Relaxed structures from a DFT study of NiCl adsorbed on Al/Ni-terminated NiAl(110) precovered with 6.4 CH per nm²

They can include metastable forms and reference structures, such as a clean host or a free molecule. Learned potentials proposed many of the starting structures, and made any amorphous part.

A slab (Al32C6ClH6Ni33), relaxed in rev-vdW-DF2 with the first 32 atoms held:
78
Lattice="9.9787 0 0 -3.3262 9.408 0 0 0 22.5" pbc="T T F"
Ni 0 0 6
Al 2.495 0 6
Ni 4.989 0 6
Al 7.484 0 6
Al -0.832 2.352 6
Ni 1.663 2.352 6
Al 4.158 2.352 6
Ni 6.652 2.352 6
Ni -1.663 4.704 6
Al 0.832 4.704 6
Ni 3.326 4.704 6
Al 5.821 4.704 6
Al -2.495 7.056 6
Ni 0 7.056 6
Al 2.495 7.056 6
Ni 4.989 7.056 6
Al 0.832 1.176 8.037
Ni 3.326 1.176 8.037
Al 5.821 1.176 8.037
Ni 8.316 1.176 8.037
Ni 0 3.528 8.037
Al 2.495 3.528 8.037
Ni 4.989 3.528 8.037
Al 7.484 3.528 8.037
Al -0.832 5.88 8.037
Ni 1.663 5.88 8.037
Al 4.158 5.88 8.037
Ni 6.653 5.88 8.037
Ni -1.663 8.232 8.037
Al 0.832 8.232 8.037
Ni 3.326 8.232 8.037
Al 5.821 8.232 8.037
Al 4.15 2.339 10.032
Al 0.823 4.704 10.011
Al 5.83 4.749 10.037
Al 2.515 7.041 10.045
Ni 0.036 7.079 10.041
Al 4.173 9.397 10.022
Ni 0.023 0.044 10.073
Al 2.535 0.046 10.094
Ni 1.637 2.345 10.123
Ni 6.624 2.337 10.085
Al 9.112 2.354 10.053
Ni 3.286 4.629 10.083
Ni 8.307 4.66 10.055
Al 7.469 7.046 10.051
Ni 5.008 7.104 10.118
Ni 1.697 9.389 10.067
Ni -1.469 8.101 11.946
Ni 5.064 3.631 11.982
Al 4.044 5.846 12.046
Ni 8.037 1.084 12.07
Ni 0.052 3.789 12.108
Ni 1.538 5.721 12.113
Al -0.897 5.887 12.083
Ni 6.614 5.896 12.099
Ni 3.311 8.494 12.143
Al 5.59 1.217 12.168
Al 7.479 3.545 12.177
Al 0.956 8.09 12.197
Al 0.531 1.438 12.26
Al 2.65 3.322 12.266
Al 6.142 8.37 12.304
Ni 3.005 0.755 12.526
C 4.152 2.242 13.118
C 8.922 2.52 13.106
C 2.614 6.971 13.198
C -1.982 9.364 13.251
C 1.335 4.319 13.358
C 4.611 9.159 13.425
Ni 4.588 7.273 13.763
H 4.239 2.374 14.21
H 8.995 2.434 14.201
H 2.35 6.966 14.273
H -1.961 9.138 14.329
H 7.783 0.155 14.443
H 1.189 4.439 14.44
Cl 6.144 5.946 14.539

A slab (Al32C6ClH6Ni33), relaxed in rev-vdW-DF2 with the first 32 atoms held:
78
Lattice="9.9787 0 0 -3.3262 9.408 0 0 0 22.5" pbc="T T F"
Ni 0 0 6
Al 2.495 0 6
Ni 4.989 0 6
Al 7.484 0 6
Al -0.832 2.352 6
Ni 1.663 2.352 6
Al 4.158 2.352 6
Ni 6.652 2.352 6
Ni -1.663 4.704 6
Al 0.832 4.704 6
Ni 3.326 4.704 6
Al 5.821 4.704 6
Al -2.495 7.056 6
Ni 0 7.056 6
Al 2.495 7.056 6
Ni 4.989 7.056 6
Al 0.832 1.176 8.037
Ni 3.326 1.176 8.037
Al 5.821 1.176 8.037
Ni 8.316 1.176 8.037
Ni 0 3.528 8.037
Al 2.495 3.528 8.037
Ni 4.989 3.528 8.037
Al 7.484 3.528 8.037
Al -0.832 5.88 8.037
Ni 1.663 5.88 8.037
Al 4.158 5.88 8.037
Ni 6.653 5.88 8.037
Ni -1.663 8.232 8.037
Al 0.832 8.232 8.037
Ni 3.326 8.232 8.037
Al 5.821 8.232 8.037
Ni 0.02 0.026 10.037
Al 4.179 2.33 10.014
Ni 1.632 2.364 10.042
Al 0.814 4.729 10.009
Al 5.857 4.719 10.033
Al 7.469 7.048 10.049
Al 4.154 9.398 10.027
Al 2.542 0.062 10.12
Ni 6.658 2.332 10.092
Al 9.123 2.377 10.061
Ni 3.309 4.652 10.065
Ni -1.638 4.767 10.133
Al 2.501 7.014 10.06
Ni 4.964 7.047 10.06
Ni 0.007 7.082 10.079
Ni 1.676 9.33 10.107
Ni -1.859 8.372 11.945
Ni 5.116 3.581 11.982
Ni 8.027 1.088 12.113
Ni 0.273 3.655 12.082
Ni 1.732 5.56 12.081
Al 4.115 5.788 12.079
Ni 6.613 5.844 12.079
Al 5.821 8.242 12.057
Al 5.573 1.211 12.186
Al 0.617 1.268 12.187
Al 2.643 3.275 12.155
Al 7.588 3.534 12.187
Al 1.049 7.999 12.248
Ni 3.316 8.491 12.184
Al -0.952 6.147 12.344
Ni 2.955 0.74 12.661
C 4.107 2.248 13.134
C 9.083 2.441 13.076
C 2.703 6.89 13.206
C 0.363 5.068 13.316
C -0.564 8.305 13.306
C 4.631 9.157 13.461
Ni 4.598 7.268 13.812
H 4.191 2.444 14.218
H 9.115 2.43 14.178
H 2.326 6.897 14.246
H 0.541 4.953 14.396
H -0.797 8.197 14.376
H 7.833 0.141 14.486
Cl 6.209 5.997 14.572

A slab (Al32C6ClH6Ni33), relaxed in rev-vdW-DF2 with the first 32 atoms held:
78
Lattice="9.9787 0 0 -3.3262 9.408 0 0 0 22.5" pbc="T T F"
Ni 0 0 6
Al 2.495 0 6
Ni 4.989 0 6
Al 7.484 0 6
Al -0.832 2.352 6
Ni 1.663 2.352 6
Al 4.158 2.352 6
Ni 6.652 2.352 6
Ni -1.663 4.704 6
Al 0.832 4.704 6
Ni 3.326 4.704 6
Al 5.821 4.704 6
Al -2.495 7.056 6
Ni 0 7.056 6
Al 2.495 7.056 6
Ni 4.989 7.056 6
Al 0.832 1.176 8.037
Ni 3.326 1.176 8.037
Al 5.821 1.176 8.037
Ni 8.316 1.176 8.037
Ni 0 3.528 8.037
Al 2.495 3.528 8.037
Ni 4.989 3.528 8.037
Al 7.484 3.528 8.037
Al -0.832 5.88 8.037
Ni 1.663 5.88 8.037
Al 4.158 5.88 8.037
Ni 6.653 5.88 8.037
Ni -1.663 8.232 8.037
Al 0.832 8.232 8.037
Ni 3.326 8.232 8.037
Al 5.821 8.232 8.037
Al 9.144 2.336 9.997
Al 4.158 2.351 10.026
Al 0.834 4.725 10.048
Al -2.491 7.045 9.991
Al 2.492 7.052 10.004
Al 2.495 0.005 10.056
Ni 4.968 0.001 10.079
Al 7.475 0.001 10.066
Ni 9.971 0.004 10.084
Ni 1.656 2.376 10.102
Ni 6.68 2.37 10.133
Ni -1.628 4.671 10.129
Ni 3.326 4.691 10.081
Al 5.825 4.708 10.075
Ni -0.01 7.056 10.074
Ni 4.986 7.061 10.061
Ni 0.057 3.331 11.996
Ni 1.696 6.032 12.047
Ni 6.726 6.103 12.037
Ni -1.851 8.086 12.041
Ni 3.595 1.269 12.123
Ni 4.961 3.257 12.114
Ni 3.154 8.05 12.065
Al 1.013 1.079 12.173
Al 5.988 1.067 12.204
Ni 8.432 1.436 12.155
Al 2.384 3.681 12.244
Al 4.18 5.85 12.177
Al 0.717 8.281 12.207
Al 5.693 8.318 12.187
Al 7.328 3.692 12.283
Al -0.831 5.882 12.251
C 5.685 4.803 13.038
C -0.816 9.366 13.08
C 4.178 9.377 13.089
C 0.632 4.849 13.222
C 3.65 2.695 13.359
C -0.399 2.159 13.452
Ni -0.965 3.888 13.998
H 5.79 4.819 14.135
H 1.081 4.832 14.234
H -0.871 9.362 14.18
H 4.172 9.355 14.191
H 0.002 1.764 14.406
H 3.82 2.59 14.439
Cl 7.785 3.878 15.711

A slab (Al32C6ClH6Ni33), relaxed in rev-vdW-DF2 with the first 32 atoms held:
78
Lattice="9.9787 0 0 -3.3262 9.408 0 0 0 22.5" pbc="T T F"
Ni 0 0 6
Al 2.495 0 6
Ni 4.989 0 6
Al 7.484 0 6
Al -0.832 2.352 6
Ni 1.663 2.352 6
Al 4.158 2.352 6
Ni 6.652 2.352 6
Ni -1.663 4.704 6
Al 0.832 4.704 6
Ni 3.326 4.704 6
Al 5.821 4.704 6
Al -2.495 7.056 6
Ni 0 7.056 6
Al 2.495 7.056 6
Ni 4.989 7.056 6
Al 0.832 1.176 8.037
Ni 3.326 1.176 8.037
Al 5.821 1.176 8.037
Ni 8.316 1.176 8.037
Ni 0 3.528 8.037
Al 2.495 3.528 8.037
Ni 4.989 3.528 8.037
Al 7.484 3.528 8.037
Al -0.832 5.88 8.037
Ni 1.663 5.88 8.037
Al 4.158 5.88 8.037
Ni 6.653 5.88 8.037
Ni -1.663 8.232 8.037
Al 0.832 8.232 8.037
Ni 3.326 8.232 8.037
Al 5.821 8.232 8.037
Al 2.474 0.014 10.017
Al -0.827 2.353 10.044
Al 4.144 2.352 10.023
Al 0.84 4.708 9.974
Al 5.822 4.717 10.038
Al 2.487 7.053 10.045
Ni 1.636 9.361 10.04
Al 4.156 9.401 10.022
Ni 1.629 2.345 10.107
Ni 6.706 2.396 10.06
Ni 3.349 4.71 10.118
Ni 8.305 4.718 10.064
Ni -0.059 7.074 10.08
Al 7.465 7.059 10.082
Ni 5.017 7.046 10.176
Ni -3.326 9.405 10.151
Ni 3.354 1.112 11.998
Ni 4.999 3.469 11.972
Ni 0.089 3.753 12.01
Ni 1.48 5.749 11.997
Ni 8.136 1.046 12.106
Al 5.747 1.222 12.076
Ni 3.395 8.479 12.137
Al 7.576 3.451 12.17
Al -0.945 5.955 12.178
Al 3.925 6.013 12.226
Al 0.933 8.21 12.185
Ni -1.433 8.464 12.174
Al 0.663 1.341 12.264
Ni 6.322 5.635 12.287
Al 6.042 8.081 12.315
Al 2.527 3.515 12.437
C 9.098 2.444 13.075
C -2.396 6.968 13.122
C 2.38 7.107 13.081
C 2.123 0.546 13.333
C 4.7 9.059 13.367
C 6.106 4.156 13.469
Ni 4.376 4.484 14.016
H -0.816 2.461 14.175
H -2.394 7.006 14.223
H 2.376 7.01 14.179
H 2.309 0.516 14.415
H 6.6 3.855 14.419
H 4.535 9.201 14.445
Cl 2.452 3.856 14.844

A slab (Al32C6ClH6Ni33), relaxed in rev-vdW-DF2 with the first 32 atoms held:
78
Lattice="9.9787 0 0 -3.3262 9.408 0 0 0 22.5" pbc="T T F"
Ni 0 0 6
Al 2.495 0 6
Ni 4.989 0 6
Al 7.484 0 6
Al -0.832 2.352 6
Ni 1.663 2.352 6
Al 4.158 2.352 6
Ni 6.652 2.352 6
Ni -1.663 4.704 6
Al 0.832 4.704 6
Ni 3.326 4.704 6
Al 5.821 4.704 6
Al -2.495 7.056 6
Ni 0 7.056 6
Al 2.495 7.056 6
Ni 4.989 7.056 6
Al 0.832 1.176 8.037
Ni 3.326 1.176 8.037
Al 5.821 1.176 8.037
Ni 8.316 1.176 8.037
Ni 0 3.528 8.037
Al 2.495 3.528 8.037
Ni 4.989 3.528 8.037
Al 7.484 3.528 8.037
Al -0.832 5.88 8.037
Ni 1.663 5.88 8.037
Al 4.158 5.88 8.037
Ni 6.653 5.88 8.037
Ni -1.663 8.232 8.037
Al 0.832 8.232 8.037
Ni 3.326 8.232 8.037
Al 5.821 8.232 8.037
Al -0.828 2.355 10.027
Al 4.162 2.353 10.043
Al 2.488 7.061 9.994
Al 7.481 7.054 10.017
Al 4.152 9.402 10.024
Ni 6.618 9.397 10.05
Ni 4.988 0.006 10.07
Ni 1.676 2.392 10.068
Ni 6.679 2.415 10.077
Al 0.829 4.706 10.051
Ni 3.35 4.678 10.103
Al 5.813 4.719 10.068
Ni 8.303 4.712 10.145
Ni -0.019 7.02 10.107
Ni 4.984 7.02 10.093
Al -0.828 9.4 10.065
Ni 3.289 1.244 12.047
Al 5.966 1.173 12.008
Ni 1.799 6.045 12.018
Ni 3.296 8.021 12.042
Ni -1.814 8.244 12.02
Al 0.877 1.124 12.125
Ni 8.415 1.317 12.13
Ni -0.103 3.292 12.135
Al 2.352 3.563 12.185
Al 4.223 5.807 12.216
Ni 6.724 6.207 12.171
Al 5.686 8.357 12.154
Ni 4.734 3.251 12.282
Al 7.235 3.72 12.258
Al -0.648 5.748 12.261
Al 0.702 8.222 12.364
C 0.917 4.668 13.089
C 5.687 4.784 13.125
C 7.355 0.029 13.196
C -1.888 6.849 13.319
C 4.585 1.675 13.439
C 8.554 2.756 13.353
Ni 2.183 9.365 13.868
H 5.792 4.748 14.221
H 0.891 4.771 14.186
H 7.681 0.009 14.261
H 8.691 2.636 14.437
H -1.976 7.012 14.4
H 4.293 1.962 14.462
Cl 0.669 8.177 14.91

A slab (Al32C6H6Ni32), relaxed in rev-vdW-DF2 with the first 32 atoms held:
76
Lattice="9.9787 0 0 -3.3262 9.408 0 0 0 22.5" pbc="T T F"
Ni 0 0 6
Al 2.495 0 6
Ni 4.989 0 6
Al 7.484 0 6
Al -0.832 2.352 6
Ni 1.663 2.352 6
Al 4.158 2.352 6
Ni 6.652 2.352 6
Ni -1.663 4.704 6
Al 0.832 4.704 6
Ni 3.326 4.704 6
Al 5.821 4.704 6
Al -2.495 7.056 6
Ni 0 7.056 6
Al 2.495 7.056 6
Ni 4.989 7.056 6
Al 0.832 1.176 8.037
Ni 3.326 1.176 8.037
Al 5.821 1.176 8.037
Ni 8.316 1.176 8.037
Ni 0 3.528 8.037
Al 2.495 3.528 8.037
Ni 4.989 3.528 8.037
Al 7.484 3.528 8.037
Al -0.832 5.88 8.037
Ni 1.663 5.88 8.037
Al 4.158 5.88 8.037
Ni 6.653 5.88 8.037
Ni -1.663 8.232 8.037
Al 0.832 8.232 8.037
Ni 3.326 8.232 8.037
Al 5.821 8.232 8.037
Al 7.481 0.01 10.02
Al 4.153 2.35 10.039
Al 0.822 4.713 10.021
Al 5.818 4.705 9.993
Al -2.491 7.066 10.022
Al 2.506 0.024 10.063
Ni 1.646 2.345 10.088
Ni 6.649 2.361 10.086
Al 9.128 2.368 10.067
Ni -1.661 4.738 10.074
Ni 3.323 4.709 10.082
Al 2.505 7.042 10.075
Ni 0.017 7.071 10.083
Ni 4.985 7.065 10.066
Ni 1.646 9.356 10.102
Ni 6.648 9.402 10.053
Ni 6.61 5.839 11.926
Ni -1.799 8.34 11.991
Ni 7.988 1.14 12.107
Ni 0.268 3.641 12.105
Ni 5.139 3.709 12.052
Ni 1.697 5.574 12.096
Ni 3.331 8.532 12.105
Al 0.583 1.238 12.19
Al 5.589 1.27 12.15
Al 2.655 3.366 12.164
Al 7.58 3.563 12.23
Al 4.155 5.921 12.214
Al -0.989 6.042 12.238
Al 5.859 8.129 12.201
Al 1.029 8.01 12.285
Ni 2.957 0.864 12.37
C 4.119 2.3 13.086
C 9.083 2.418 13.096
C 2.653 6.974 13.091
C 0.338 5.092 13.318
C -0.498 8.632 13.336
C 4.629 9.136 13.344
H 4.183 2.383 14.184
H 9.104 2.407 14.197
H 2.616 6.989 14.192
H 0.486 4.999 14.403
H -0.736 8.575 14.407
H 4.504 9.229 14.431
